Relaxed structures: amorphous SiO2/HfO2 with an oxide layer of 75% Rb and 25% Sn

Each slab has the added oxide between SiO2 below and HfO2 above. Learned potentials melted, quenched and relaxed it. DFT then relaxed only its middle, for up to 12 steps.

A slab (Hf24O103Rb6Si24Sn2), relaxed in r2SCAN:
159
Lattice="10.5 0 0 0 10.5 0 0 0 30" pbc="T T F"
O 1.678 7.81 5.421
O 2.26 10.498 5.654
O 1.025 2.388 5.864
O 1.518 5.007 5.919
O 9.948 6.637 5.886
O 4.038 8.484 6.073
O 7.526 5.428 6.192
Si 1.042 6.544 6.203
Si 2.509 8.99 6.179
Si 2.102 1.363 6.529
O 3.497 2.172 6.519
O 5.747 3.474 6.594
Si 0.705 3.779 6.639
O 9.637 4.157 6.612
O 5.216 6.1 6.554
O 5.687 0.768 6.679
Si 9.001 5.64 6.741
Si 6.244 4.941 7.04
Si 4.978 2.168 7.134
Si 4.938 7.596 7.082
O 6.199 8.6 7.354
O 2.074 9.091 7.732
O 1.365 6.654 7.802
Si 6.011 10.142 7.82
O 1.629 1.094 8.078
O 0.963 3.523 8.241
O 8.922 6.267 8.233
O 4.189 7.248 8.45
O 7.383 0.137 8.488
O 9.574 1.588 8.537
O 6.573 4.87 8.647
Si 1.471 7.997 8.727
O 4.911 2.234 8.777
O 4.709 10.22 8.846
Si 0.591 2.062 8.881
O 10.448 8.305 9.154
Si 8.236 1.189 9.356
O 7.467 2.59 9.46
Si 9.474 7.009 9.574
Si 4.677 1.013 9.847
Si 6.954 4.014 9.965
Si 3.768 7.041 9.951
O 2.345 7.831 10.085
O 3.562 5.458 10.169
O 10.353 5.902 10.367
O 0.964 2.028 10.451
O 3.277 1.072 10.629
O 8.409 7.62 10.662
O 8.338 0.511 10.834
O 8.102 4.68 10.85
O 5.625 3.898 10.909
O 5.807 1.018 10.982
O 4.904 7.57 10.952
Si 4.221 4.566 11.337
Si 2.288 2.106 11.39
Si 9.596 4.984 11.526
Rb 0.32 9.796 11.624
O 3.1 3.466 11.704
Si 7.03 0.459 11.901
O 10.369 3.784 12.115
Si 8.288 7.409 12.321
Si 5.203 7.063 12.467
O 4.547 5.548 12.601
O 6.563 9.548 12.559
O 9.195 6.103 12.681
O 6.771 6.936 12.751
O 1.934 1.516 12.86
O 8.905 8.647 13.149
O 7.522 1.217 13.239
O 4.271 7.988 13.397
O 2.05 9.607 13.902
O 4.103 0.23 14.143
Rb 7.069 3.942 14.11
Si 2.496 0.732 14.162
Si 3.619 9.139 14.254
Sn 7.705 9.879 14.312
Rb 0.868 4.014 14.453
O 2.135 1.422 15.525
O 8.995 0.199 15.581
O 8.285 8.255 15.841
O 3.636 8.697 15.802
O 6.028 6.131 15.933
O 6.352 10.055 15.957
O 9.006 5.246 16.085
Rb 0.653 8.721 16.091
Hf 7.595 6.578 16.777
O 0.257 2.774 16.915
Sn 4.536 10.122 16.876
O 4.641 1.581 17.146
O 7.587 2.6 17.16
Hf 8.194 9.83 17.194
Hf 9.153 3.839 17.408
Rb 3.809 6.141 17.361
Hf 1.893 1.955 17.654
O 2.59 10.438 17.922
Hf 6.195 1.949 18.291
O 7.592 8.11 18.328
O 9.885 9.932 18.322
O 2.911 3.491 18.402
O 7.524 5.196 18.407
O 4.858 9.203 18.578
O 6.996 0.182 18.727
O 10.186 4.594 18.915
O 1.022 1.81 19.52
O 5.68 3.33 19.577
O 2.909 7.604 19.773
Hf 3.186 9.95 19.812
Hf 6.669 8.947 19.902
O 9.028 1.891 20.012
Hf 10.063 0.209 20.089
O 3.834 1.311 20.117
Rb 10.444 7.106 20.106
Hf 6.717 4.987 20.164
O 6.002 6.952 20.174
Hf 3.43 3.252 20.298
Hf 10.274 3.395 20.424
O 8.437 9.597 20.846
O 1.386 9.865 20.826
O 1.64 4.175 20.973
O 8.479 4.532 20.991
O 4.611 4.972 20.953
O 4.839 9.211 20.994
Hf 4.134 7.091 21.059
O 3.206 3.062 22.604
O 6.709 3.063 22.605
O 10.209 3.064 22.607
O 3.208 8.313 22.593
O 6.706 8.315 22.593
O 10.209 8.318 22.591
O 3.207 0.339 22.788
O 6.708 0.339 22.791
O 10.208 0.344 22.789
O 3.208 5.586 22.799
O 6.709 5.587 22.797
O 10.209 5.59 22.787
Hf 1.457 4.472 23.088
Hf 4.958 4.473 23.089
Hf 8.459 4.472 23.089
Hf 1.457 9.724 23.075
Hf 4.957 9.723 23.073
Hf 8.458 9.726 23.074
Hf 3.208 1.805 24.183
Hf 6.708 1.805 24.185
Hf 10.208 1.805 24.187
Hf 3.208 7.061 24.18
Hf 6.709 7.062 24.18
Hf 10.209 7.06 24.174
O 1.457 8.351 24.546
O 4.956 8.352 24.547
O 8.454 8.351 24.543
O 1.458 0.656 24.606
O 4.956 0.656 24.604
O 8.458 0.656 24.608
O 1.459 3.098 24.56
O 4.957 3.098 24.558
O 8.457 3.098 24.561
O 1.453 5.911 24.609
O 4.958 5.911 24.612
O 8.462 5.912 24.609

A slab (Hf24O103Rb6Si24Sn2), relaxed in r2SCAN:
159
Lattice="10.5 0 0 0 10.5 0 0 0 30" pbc="T T F"
O 5.72 2.302 5.545
O 0.426 2.668 5.48
O 3.056 2.138 5.602
O 8.345 2.953 5.632
O 6.562 4.777 6.111
Si 6.883 3.196 6.24
Si 9.728 3.36 6.34
Si 4.426 1.811 6.393
Si 1.737 2.535 6.436
O 4.343 6.039 6.435
O 10.031 4.957 6.466
O 3.531 8.483 6.513
O 1.696 6.511 6.614
O 4.562 0.267 6.769
Si 3.181 6.99 7.015
O 1.871 3.975 7.204
Si 5.746 5.693 7.159
Si 0.891 5.282 7.306
O 1.403 1.349 7.512
O 6.633 6.939 7.647
Si 4.098 9.515 7.636
O 4.299 2.592 7.816
O 6.863 2.815 7.835
O 9.836 2.84 7.895
O 9.449 0.381 8.37
Si 0.095 1.511 8.467
O 5.412 4.876 8.521
O 5.341 8.984 8.525
Si 5.512 3.273 8.635
O 3.284 7.019 8.65
O 7.892 8.933 8.697
O 0.522 5.616 8.844
O 2.936 9.624 8.788
Si 6.588 8.017 8.852
O 10.154 8.356 9.345
Si 9.124 9.617 9.359
Si 2.912 8.226 9.73
Si 0.258 6.912 9.837
O 0.579 1.732 9.978
O 5.472 2.799 10.167
Rb 8.321 3.247 10.337
O 1.63 7.51 10.42
O 6.745 7.461 10.39
O 8.731 10.355 10.742
O 2.892 2.752 10.811
O 9.807 6.115 10.847
O 3.729 8.685 11.045
Si 1.668 1.753 11.21
Si 4.375 3.164 11.383
O 2.147 0.242 11.527
O 4.632 4.721 11.642
Si 7.008 7.492 12.051
Si 7.993 0.038 12.194
O 6.525 0.684 12.329
Si 3.015 9.549 12.251
Si 9.591 5.747 12.42
O 0.858 2.352 12.457
O 7.675 8.937 12.545
O 9.45 4.113 12.64
O 8.099 6.385 12.623
O 4.588 2.259 12.681
O 5.582 7.065 12.658
O 8.961 1.245 12.832
O 3 6.279 12.8
Si 4.564 5.753 12.966
O 1.996 8.644 13.14
O 0.328 6.447 13.18
O 4.167 10.209 13.152
Si 9.953 2.577 13.281
Si 5.253 0.933 13.369
Si 1.83 7.053 13.614
O 4.897 5.069 14.319
O 10.143 2.7 14.807
O 5.553 1.081 14.899
Rb 2.312 3.906 15.189
O 1.961 6.835 15.164
Rb 8.285 4.806 15.689
Rb 2.226 0.06 16.03
Rb 8.918 0.697 16.147
Rb 5.184 6.937 16.303
O 0.243 8.608 16.905
Hf 5.577 1.445 17.024
O 3.804 2.548 16.974
O 7.005 2.784 17.012
O 0.276 5.214 17.046
Hf 1.39 6.979 17.169
O 6.71 10.157 17.222
O 3.014 8.197 17.347
O 2.462 5.458 18.456
O 4.746 0.249 18.631
O 5.386 5.091 18.611
O 8.522 5.22 18.607
O 8.901 0.014 18.747
O 1.583 2.88 18.744
Hf 3.578 3.612 18.729
Sn 10.473 4.087 18.666
O 9.04 2.726 18.812
O 5.404 8.032 18.775
Hf 10.462 9.203 18.829
O 1.786 10.325 18.765
O 5.377 2.583 18.893
Hf 7.129 9.136 18.93
Hf 7.125 3.639 18.951
O 8.815 7.944 18.994
Sn 3.612 9.094 19.011
O 0.944 7.462 19.217
Hf 5.295 6.365 20.16
Hf 1.752 1.187 20.322
O 3.462 2.242 20.323
Hf 2.022 6.164 20.325
Hf 8.595 6.322 20.266
O 3.506 7.472 20.289
Hf 5.235 1.21 20.413
Hf 8.919 1.227 20.371
O 7.131 2.167 20.422
O 0.074 5.163 20.492
O 6.977 7.387 20.515
O 6.895 10.189 20.608
O 0.102 2.115 20.736
O 3.62 4.898 20.682
O 7.06 4.901 20.687
O 0.048 10.076 20.714
O 3.572 10.208 20.746
O 1.8 3.147 22.314
O 5.302 3.147 22.311
O 8.81 3.145 22.314
O 1.8 8.399 22.303
O 5.301 8.4 22.304
O 8.805 8.394 22.306
O 1.8 0.426 22.498
O 5.304 0.426 22.5
O 8.803 0.422 22.495
O 1.798 5.673 22.506
O 5.3 5.672 22.507
O 8.802 5.672 22.507
Hf 0.05 4.555 22.801
Hf 3.548 4.558 22.797
Hf 7.051 4.56 22.798
Hf 0.051 9.805 22.784
Hf 3.55 9.811 22.784
Hf 7.052 9.809 22.788
Hf 1.8 1.89 23.894
Hf 5.303 1.894 23.893
Hf 8.804 1.887 23.893
Hf 1.799 7.147 23.89
Hf 5.298 7.148 23.89
Hf 8.801 7.145 23.893
O 0.049 0.739 24.314
O 3.551 0.744 24.313
O 7.055 0.744 24.316
O 0.052 3.182 24.276
O 3.552 3.185 24.268
O 7.05 3.186 24.268
O 0.048 5.996 24.323
O 3.548 5.998 24.321
O 7.05 6 24.32
O 0.051 8.437 24.262
O 3.547 8.439 24.256
O 7.047 8.44 24.262

A slab (Hf24O103Rb6Si24Sn2), relaxed in r2SCAN:
159
Lattice="10.5 0 0 0 10.5 0 0 0 30" pbc="T T F"
O 8.34 2.939 5.481
O 9.342 5.638 5.72
O 2.795 9.296 5.911
O 0.24 7.899 6.044
O 4.373 0.968 6.069
O 0.444 3.66 6.079
Si 9.357 4.074 6.167
O 2.63 5.498 6.185
O 7.881 7.636 6.441
O 5.598 9.187 6.491
O 5.832 3.13 6.609
Si 9.432 7.019 6.588
Si 4.148 9.952 6.616
O 2.979 3.093 6.686
Si 1.805 4.212 6.811
O 5.072 6.774 6.779
Si 1.552 8.604 6.784
Si 4.413 2.364 6.917
Si 7.42 2.819 6.889
Si 6.339 7.835 7.055
Si 3.541 6.37 7.234
O 8.438 3.956 7.565
O 2.469 7.542 7.648
O 0.802 9.751 7.647
O 7.462 1.465 7.822
O 9.897 6.681 8.128
O 3.784 10.035 8.209
O 1.189 4.68 8.268
O 4.423 2.023 8.505
O 3.766 5.393 8.508
O 6.7 7.83 8.633
Si 0.62 0.262 8.887
O 9.77 1.144 8.873
O 1.883 1.278 8.887
Si 3.447 0.871 9.07
Si 0.252 5.694 9.129
Si 8.202 1.289 9.277
O 5.855 4.414 9.739
O 7.727 10.196 9.764
Si 4.284 4.818 9.93
O 1.368 6.536 10.022
Si 7.154 8.629 10.005
O 9.653 5.147 10.148
O 7.776 2.504 10.262
O 0.593 9.933 10.272
O 3.767 0.578 10.59
O 8.229 7.519 10.623
O 3.621 3.585 10.783
Si 6.792 3.695 10.875
O 3.905 6.043 10.905
O 5.883 8.65 11.001
Si 8.712 6.062 11.17
Si 2.51 6.828 11.181
O 3.202 8.3 11.356
O 7.608 4.936 11.531
Rb 0.933 3.393 11.624
Si 0.528 10.011 11.884
O 5.851 3.074 12.015
Si 4.692 8.479 12.107
Si 3.466 0.488 12.167
O 9.941 0.621 12.4
Si 4.257 3.369 12.377
O 1.92 0.106 12.469
O 9.591 6.259 12.496
O 1.723 6.434 12.546
O 0.224 8.57 12.452
O 3.625 1.928 12.824
O 4.493 9.945 12.815
Si 0.337 7.115 13.162
O 4.975 7.426 13.257
O 3.867 4.402 13.449
Si 10.186 1.151 13.943
O 10.495 2.669 13.993
O 0.276 7.037 14.716
Rb 9.009 4.75 14.77
O 10.384 0.09 15.032
Hf 5.53 7.058 15.18
O 6.43 1.781 15.539
Rb 2.684 2.079 15.52
O 6.439 5.341 15.469
Rb 2.283 5.355 15.55
O 6.556 8.697 15.504
Rb 1.941 9.083 15.879
Hf 6.223 3.485 16.472
O 4.132 7.316 16.493
Hf 6.303 10.447 16.457
O 4.344 0.342 16.724
O 4.295 3.87 16.756
Rb 9.059 7.707 16.906
O 8.124 3.742 17.14
O 8.155 0.034 17.196
O 0.026 5.485 18.218
O 2.797 5.677 18.339
O 0.251 9.459 18.305
O 10.421 2.2 18.406
O 5.78 2.395 18.354
O 5.754 9.465 18.374
O 2.919 2.184 18.505
O 2.991 9.149 18.467
Sn 9.435 0.412 18.61
Sn 9.358 3.955 18.627
O 5.452 5.711 18.558
Hf 3.971 7.32 18.575
Hf 3.971 0.386 18.691
Hf 3.93 4 18.722
O 7.62 7.516 19.651
O 7.724 0.551 19.806
O 7.665 4.068 19.804
Hf 1.203 5.777 19.865
Hf 1.419 2.189 20.024
O 2.456 7.386 20.016
Hf 1.35 9.111 19.957
O 2.369 0.418 20.139
Hf 6.589 2.279 20.139
O 2.31 4.007 20.117
Hf 6.617 5.867 20.123
Hf 6.676 9.216 20.099
O 10.386 0.52 20.417
O 5.212 0.571 20.396
O 5.167 3.911 20.437
O 10.344 3.955 20.401
O 0.021 7.482 20.423
O 5.182 7.579 20.376
O 3.335 2.252 22.004
O 8.586 2.252 21.994
O 3.336 5.751 22.005
O 8.587 5.751 21.994
O 3.335 9.253 22.005
O 8.586 9.253 21.994
O 0.613 2.249 22.194
O 5.861 2.247 22.199
O 0.614 5.749 22.192
O 5.861 5.746 22.197
O 0.613 9.247 22.195
O 5.861 9.247 22.199
Hf 4.748 0.498 22.491
Hf 10 0.498 22.479
Hf 4.748 3.997 22.491
Hf 10 3.998 22.479
Hf 4.749 7.497 22.489
Hf 10 7.497 22.479
Hf 2.083 2.247 23.587
Hf 7.337 2.246 23.581
Hf 2.082 5.747 23.586
Hf 7.337 5.746 23.58
Hf 2.083 9.246 23.587
Hf 7.337 9.246 23.581
O 8.63 3.999 23.949
O 8.629 7.499 23.948
O 0.936 0.497 24.007
O 3.377 0.501 23.963
O 6.19 0.496 24.012
O 8.63 0.5 23.951
O 0.936 3.998 24.008
O 3.377 3.997 23.962
O 6.19 3.997 24.012
O 0.935 7.496 24.009
O 3.378 7.5 23.961
O 6.189 7.496 24.012

A slab (Hf24O103Rb6Si24Sn2), relaxed in r2SCAN:
159
Lattice="10.5 0 0 0 10.5 0 0 0 29" pbc="T T F"
O 6.88 1.986 5.067
O 9.453 3.037 5.057
O 0.9 5.006 5.161
O 8.8 5.603 5.282
O 7.811 8.13 5.303
O 8.746 0.333 5.44
O 3.539 5.602 5.459
Si 8.409 1.913 5.643
O 6.226 5.941 5.561
O 4.389 0.881 5.72
Si 9.922 4.499 5.677
O 1.839 7.519 5.671
O 4.967 3.49 5.766
Si 2.026 5.938 5.924
Si 7.684 6.596 5.904
Si 5.539 1.998 5.99
O 10.185 8.838 5.99
O 2.057 10.131 5.972
Si 4.941 5.082 6.077
Si 8.664 9.329 6.051
Si 1.22 8.806 6.414
Si 3.386 0.126 6.761
O 8.416 2.32 7.214
O 10.035 4.465 7.306
O 3.985 9.291 7.447
O 5.978 1.661 7.536
O 1.813 5.718 7.525
O 7.998 6.759 7.518
O 8.048 9.364 7.571
O 4.933 5.23 7.681
O 3.024 1.074 8.005
O 1.264 8.725 8.036
O 1.68 3.224 8.103
Si 0.859 4.606 8.22
O 5.887 7.891 8.23
Si 7.259 2.281 8.33
Si 7.469 8.053 8.37
Si 4.512 8.521 8.748
Si 2.784 2.367 8.913
O 6.73 3.697 8.981
Si 5.215 4.357 8.996
O 4.169 3.156 9.105
O 3.556 7.295 9.195
O 9.827 9.904 9.197
O 7.779 1.316 9.519
Si 0.711 9.11 9.514
O 0.334 5.065 9.649
O 7.916 7.982 9.924
Si 9.048 0.488 10.125
O 4.783 9.407 10.074
O 5.004 5.321 10.287
O 0.608 7.681 10.275
O 2.274 2.078 10.409
O 10.162 1.59 10.498
Si 3.838 6.455 10.553
O 1.448 10.134 10.567
Si 0.859 6.155 10.729
O 2.431 5.761 10.945
Si 1.133 1.17 11.111
O 8.515 10.12 11.381
Si 7.943 8.585 11.462
Rb 8.11 4.379 11.59
O 4.296 7.41 11.741
Si 4.844 8.983 11.702
O 0.018 5.771 12.021
O 6.453 8.723 12.032
O 8.795 7.661 12.454
O 1.03 1.576 12.659
O 4.181 9.98 12.671
Rb 6.317 1.325 12.852
O 8.889 2.478 13.325
Si 9.924 6.708 13.285
Rb 2.339 4.502 13.559
Si 10.334 1.961 13.811
O 0.611 7.415 13.996
O 9.048 5.63 14.118
O 10.219 0.523 14.572
O 0.287 3.235 14.727
O 6.861 3.805 14.734
Rb 2.176 9.605 14.866
O 4.636 1.905 14.965
Rb 7.102 7.748 15.052
O 7.068 0.155 15.252
Hf 8.784 3.911 15.272
O 4.063 5.3 15.645
Hf 5.228 3.642 15.764
Sn 8.877 0.277 16.016
Sn 5.449 0.673 16.363
Rb 0.701 5.99 16.45
O 8.979 2.181 16.582
O 9.443 9.011 16.576
O 4.487 9.512 16.715
O 8.506 5.043 16.886
O 5.113 2.408 17.423
O 5.92 4.664 17.448
Hf 4.499 6.077 17.462
O 6.202 7.295 17.68
O 6.455 0.171 18.056
O 1.106 0.759 18.137
O 1.233 7.915 18.131
O 0.591 3.844 18.153
Hf 7.509 5.914 18.44
Hf 10.039 2.14 18.467
O 3.436 4.775 18.535
Hf 10.001 8.818 18.528
Hf 5.17 9.037 18.641
O 9.083 0.128 18.755
O 3.885 7.395 18.786
O 8.841 7.282 18.879
Hf 5.047 3.532 19.208
O 8.393 2.49 19.437
O 3.451 9.705 19.515
O 3.248 2.488 19.634
Hf 1.82 4.057 19.637
Hf 2.177 0.725 19.767
Hf 7.417 0.759 19.805
O 6.117 5.307 19.812
Hf 2.224 7.812 19.823
O 5.946 2.128 20.192
O 0.74 2.307 20.209
O 1.41 5.956 20.165
O 0.863 9.385 20.178
O 6.317 9.435 20.199
O 4.43 0.61 21.814
O 9.679 0.608 21.81
O 4.429 4.108 21.814
O 9.678 4.103 21.806
O 4.429 7.608 21.813
O 9.677 7.606 21.806
O 1.71 0.607 22.005
O 6.96 0.612 22.008
O 1.709 4.109 22.001
O 6.958 4.11 22.008
O 1.708 7.607 22.006
O 6.958 7.611 22.013
Hf 0.595 2.357 22.287
Hf 5.844 2.361 22.297
Hf 0.596 5.856 22.288
Hf 5.846 5.86 22.298
Hf 0.596 9.357 22.289
Hf 5.847 9.362 22.296
Hf 3.182 0.607 23.397
Hf 8.434 0.61 23.396
Hf 3.18 4.107 23.397
Hf 8.434 4.107 23.395
Hf 3.183 7.607 23.398
Hf 8.436 7.608 23.397
O 2.037 2.36 23.813
O 4.48 2.358 23.773
O 7.289 2.361 23.822
O 9.732 2.358 23.766
O 2.037 5.857 23.818
O 4.481 5.859 23.772
O 7.291 5.859 23.824
O 9.732 5.856 23.763
O 2.038 9.358 23.819
O 4.48 9.357 23.769
O 7.29 9.364 23.823
O 9.732 9.353 23.765

A slab (Hf24O103Rb6Si24Sn2), relaxed in r2SCAN:
159
Lattice="10.5 0 0 0 10.5 0 0 0 30" pbc="T T F"
O 8.882 0.385 5.304
O 0.942 1.291 5.397
O 3.593 0.827 5.531
O 0.524 9.231 5.526
O 6.196 0.616 5.616
O 0.556 6.672 5.758
Si 10.387 0.167 5.884
O 2.601 3.229 6.039
Si 7.65 1.052 6.149
Si 2.325 1.642 6.14
O 7.774 2.646 6.097
O 9.667 4.363 6.255
O 2.803 8.039 6.263
O 5.389 7.23 6.446
Si 1.197 8.036 6.379
Si 4.857 0.524 6.514
O 7.023 5.058 6.519
Si 0.125 5.529 6.824
Si 8.195 3.984 6.876
O 4.294 5.002 6.851
Si 5.708 5.776 7.107
Si 4.173 8.086 7.123
O 4.696 9.592 7.216
Si 2.924 4.26 7.254
O 10.269 0.291 7.494
O 1.544 5.079 7.484
O 7.701 0.554 7.701
O 2.305 1.253 7.743
O 4.858 1.587 7.772
O 9.619 6.216 7.918
O 0.794 8.129 7.976
O 8.791 8.791 8.398
Si 8.999 10.402 8.404
O 8.339 3.732 8.472
Si 3.509 1.893 8.65
O 3.883 7.493 8.617
O 3.242 3.494 8.659
O 5.988 5.991 8.695
Si 9.894 7.629 8.655
Si 5.082 6.992 9.61
O 0.01 3.035 9.802
O 9.236 0.429 9.873
Si 9.002 3.567 9.962
O 3.556 1.303 10.099
Rb 6.24 0.835 10.248
O 10.169 7.458 10.229
O 5.858 8.267 10.251
Rb 1.782 5.336 10.419
Sn 0.556 1.156 10.5
O 8.967 5.005 10.737
O 4.417 6.134 10.797
O 8.202 2.596 11.056
O 8.161 8.644 11.415
Si 9.664 8.07 11.691
Si 6.624 8.373 11.725
Si 9.285 5.179 12.339
O 0.182 9.063 12.335
Si 4.806 6.295 12.388
O 6.322 6.905 12.398
O 6.047 9.638 12.539
O 0.306 4.676 12.604
Rb 2.831 10.463 12.626
Si 8.522 2.481 12.688
O 9.301 6.751 12.658
O 10.2 2.19 12.806
O 3.778 7.44 12.932
O 2.386 3.196 12.96
O 4.605 4.796 12.966
O 8.37 4.078 13.166
Si 0.784 3.343 13.421
O 7.667 1.397 13.475
Si 3.334 4.266 13.841
O 2.403 5.495 14.29
Sn 6.167 0.041 14.352
Si 3.98 7.847 14.521
O 4.421 9.417 14.685
O 5.219 1.615 14.963
O 0.747 3.359 14.993
O 5.187 6.893 14.994
Rb 10.397 8.322 15.032
O 3.7 3.711 15.318
O 2.671 7.912 15.468
O 6.915 9.425 15.812
O 2.473 0.565 15.858
O 0.126 5.693 16.011
O 8.135 6.345 16.025
Hf 1.871 4.881 16.17
Rb 6.879 3.555 16.285
Hf 3.751 1.942 16.396
Rb 10.357 1.306 16.538
Hf 6.434 7.221 16.54
Hf 3.207 9.41 16.77
Si 9.376 5.938 16.985
O 1.939 3.16 17.311
O 4.643 0.3 17.354
O 5.693 5.755 17.63
O 4.824 8.235 17.629
O 7.665 1.021 17.699
O 8.96 4.617 17.829
O 2.469 6.088 17.806
O 9.926 7.152 17.936
O 1.662 9.493 17.944
Hf 6.434 10.011 17.877
O 7.534 8.287 17.984
O 4.086 2.722 18.23
Hf 4.271 6.451 18.793
O 10.101 2.28 19.328
Hf 2.337 3.036 19.319
O 9.754 10.022 19.402
Hf 8.486 1.127 19.544
Hf 8.854 7.947 19.584
Hf 9.263 4.135 19.734
O 0.85 4.425 19.694
O 3.354 4.812 19.77
Hf 1.369 6.392 19.782
O 3.054 7.886 19.773
Hf 1.238 9.848 19.8
O 2.511 1.094 19.907
O 6.99 10.088 19.867
O 7.523 2.911 20.008
O 9.727 6.121 20.029
O 7.282 6.651 20.048
O 0.485 8.101 20.337
O 4.853 6.436 20.976
O 4.832 2.869 21.116
O 4.758 9.918 21.172
O 8.274 1.066 21.619
O 8.311 4.638 21.599
O 8.324 8.33 21.591
Hf 3.815 1.155 21.674
O 2.427 3.001 21.668
O 2.317 6.311 21.675
Hf 3.849 8.196 21.689
O 2.317 9.819 21.689
Hf 3.919 4.622 21.752
Hf 6.768 2.917 21.962
Hf 6.768 6.42 21.962
Hf 6.768 9.918 21.965
O 5.878 1.167 22.587
O 10.353 2.908 22.619
O 5.88 4.668 22.58
O 10.352 6.413 22.621
O 5.877 8.167 22.589
O 10.352 9.911 22.63
Hf 9.29 1.165 23.335
Hf 9.292 4.666 23.322
Hf 9.29 8.166 23.331
O 2.93 1.163 23.508
O 2.932 4.667 23.507
O 2.934 8.166 23.518
Hf 1.604 2.913 23.555
Hf 1.605 6.414 23.557
Hf 1.605 9.911 23.561
O 8.076 2.915 23.682
O 8.074 6.41 23.677
O 8.073 9.911 23.688
O 0.565 1.166 24.404
O 0.565 4.661 24.395
O 0.563 8.16 24.402

A slab (Hf24O103Rb6Si24Sn2), relaxed in r2SCAN:
159
Lattice="10.5 0 0 0 10.5 0 0 0 29" pbc="T T F"
O 8.595 2.858 5.147
O 0.786 3.398 5.323
O 10.207 0.818 5.411
O 5.875 2.416 5.468
O 2.65 5.409 5.485
O 3.262 2.797 5.622
Si 10.053 2.413 5.749
O 3.583 8.041 5.695
O 1.741 9.798 5.687
O 4.184 0.282 5.907
Si 7.246 3.088 6.048
Si 2.167 3.931 6.026
O 9.866 8.601 6.105
Si 4.482 1.883 6.152
Si 0.245 10.005 6.221
O 7.181 4.684 6.33
O 5.073 6.066 6.259
Si 3.532 6.531 6.299
O 7.477 7.368 6.297
Si 3.209 9.513 6.282
Si 6.567 6.095 6.834
Si 8.673 8.107 7.129
O 10.048 2.59 7.359
O 7.49 2.323 7.457
O 4.572 2.184 7.741
O 2.063 4.099 7.661
O 2.935 6.519 7.82
O 0.291 10.341 7.811
O 3.147 9.309 7.885
O 8.343 9.506 7.924
Si 8.811 2.454 8.379
O 8.938 7.068 8.398
O 6.499 6.269 8.455
Si 2.335 5.307 8.731
O 5.33 0.011 8.766
Si 9.527 10.202 8.821
Si 5.4 1.604 9.107
Si 4.06 9.601 9.13
O 9.207 1.181 9.3
O 8.746 3.742 9.291
Si 7.665 6.75 9.505
O 4.452 8.105 9.545
O 0.991 5.654 9.559
Rb 1.614 2.106 9.828
O 3.435 4.896 9.838
O 6.848 1.569 9.914
O 10.137 9.328 10.041
O 4.604 2.501 10.215
O 3.276 10.455 10.248
O 6.795 7.776 10.528
O 8.303 5.793 10.588
Si 8.451 4.138 10.87
Si 5.206 7.853 10.934
O 6.672 4.154 11.109
Si 0.565 5.731 11.157
Si 3.549 5.282 11.415
Si 0.341 8.773 11.429
Si 7.396 1.475 11.508
Si 5.427 3.183 11.485
O 10.069 4.508 11.533
O 10.48 7.188 11.535
O 1.963 8.772 11.528
O 8.552 2.617 11.627
O 4.614 6.485 11.603
Si 3.189 9.858 11.805
O 2.026 5.504 11.947
O 4.658 9.023 11.935
O 7.856 0.004 11.962
O 4.23 4.036 12.22
O 6.064 1.967 12.353
O 10.274 9.742 12.574
O 2.902 0.433 12.879
Si 8.812 10.084 13.283
Rb 0.822 2.183 13.462
Rb 6.938 6.612 13.452
O 8.9 0.961 14.111
O 8.395 8.744 14.063
Rb 3.553 4.948 15.31
Rb 8.664 4.533 15.49
Rb 3.006 9.828 15.477
O 5.916 6.169 15.823
O 0.008 2.575 16.001
O 10.111 6.766 15.979
O 10.473 9.922 16.032
Sn 9.177 1.048 16.144
Sn 9.034 8.433 16.093
O 7.736 10.066 16.385
O 7.766 1.913 17.424
O 1.946 4.698 17.535
O 7.453 7.904 17.522
O 2.13 1.024 17.653
O 5.093 1.097 17.714
O 4.715 4.462 17.747
Hf 6.039 6.32 17.73
O 1.998 8.178 17.66
O 4.842 8.265 17.669
O 7.254 4.614 17.778
O 9.982 4.652 17.875
Hf 6.149 9.8 17.889
O 10.099 1.069 18.008
Hf 0.768 2.959 17.955
Hf 0.685 6.411 17.952
O 9.972 8.271 17.992
Hf 6.114 2.951 18.205
Hf 0.866 9.888 18.216
Hf 3.493 1.109 19.221
Hf 3.343 4.669 19.236
Hf 3.446 8.106 19.233
Hf 8.601 4.693 19.349
O 7.547 9.97 19.292
Hf 8.67 1.252 19.396
O 2.301 2.885 19.366
O 2.213 6.391 19.413
Hf 8.572 8.087 19.403
O 7.472 6.405 19.546
O 4.739 6.393 19.602
O 2.35 9.876 19.594
O 7.446 2.904 19.734
O 10.047 2.902 19.724
O 10.025 6.424 19.72
O 4.873 9.882 19.677
O 4.79 2.826 19.759
O 10.061 9.925 19.847
O 3.66 1.146 21.421
O 8.91 1.151 21.415
O 3.656 4.649 21.419
O 8.905 4.651 21.416
O 3.659 8.149 21.422
O 8.908 8.143 21.419
O 0.936 1.144 21.617
O 6.188 1.146 21.608
O 0.934 4.646 21.622
O 6.183 4.646 21.609
O 0.935 8.139 21.62
O 6.185 8.146 21.61
Hf 5.07 2.895 21.9
Hf 10.321 2.895 21.903
Hf 5.069 6.396 21.899
Hf 10.319 6.393 21.909
Hf 5.069 9.896 21.903
Hf 10.323 9.893 21.902
Hf 2.407 1.143 23.007
Hf 7.657 1.146 22.999
Hf 2.408 4.643 23.008
Hf 7.654 4.645 23
Hf 2.407 8.142 23.009
Hf 7.654 8.144 23.001
O 1.258 2.894 23.433
O 3.7 2.894 23.373
O 6.506 2.895 23.426
O 8.948 2.897 23.372
O 1.26 6.393 23.44
O 3.703 6.396 23.376
O 6.507 6.396 23.425
O 8.948 6.394 23.38
O 1.258 9.892 23.432
O 3.7 9.898 23.379
O 6.508 9.896 23.427
O 8.948 9.898 23.369
